Relaxed crystal structures

Cu3Sb (P63/mmc), relaxed in r2SCAN:
{"group": "P6_3/mmc", "cell": {"a": 5.638, "c": 4.233}, "sites": [["Cu", "6h", 0.8487, 0.6974, 0.25], ["Sb", "2c", "1/3", "2/3", 0.25]]}

MgAl3 (P63/mmc), relaxed in r2SCAN:
{"group": "P6_3/mmc", "cell": {"a": 5.817, "c": 4.723}, "sites": [["Al", "6h", 0.8389, 0.6778, 0.25], ["Mg", "2c", "1/3", "2/3", 0.25]]}

GaAl3 (P63/mmc), relaxed in r2SCAN:
{"group": "P6_3/mmc", "cell": {"a": 5.648, "c": 4.723}, "sites": [["Al", "6h", 0.8338, 0.6676, 0.25], ["Ga", "2c", "1/3", "2/3", 0.25]]}

YbAl3 (P63/mmc), relaxed in r2SCAN:
{"group": "P6_3/mmc", "cell": {"a": 6.054, "c": 4.71}, "sites": [["Al", "6h", 0.8456, 0.6912, 0.25], ["Yb", "2c", "1/3", "2/3", 0.25]]}

YbGa3 (P63/mmc), relaxed in r2SCAN:
{"group": "P6_3/mmc", "cell": {"a": 6.271, "c": 4.449}, "sites": [["Ga", "6h", 0.8512, 0.7024, 0.25], ["Yb", "2c", "1/3", "2/3", 0.25]]}
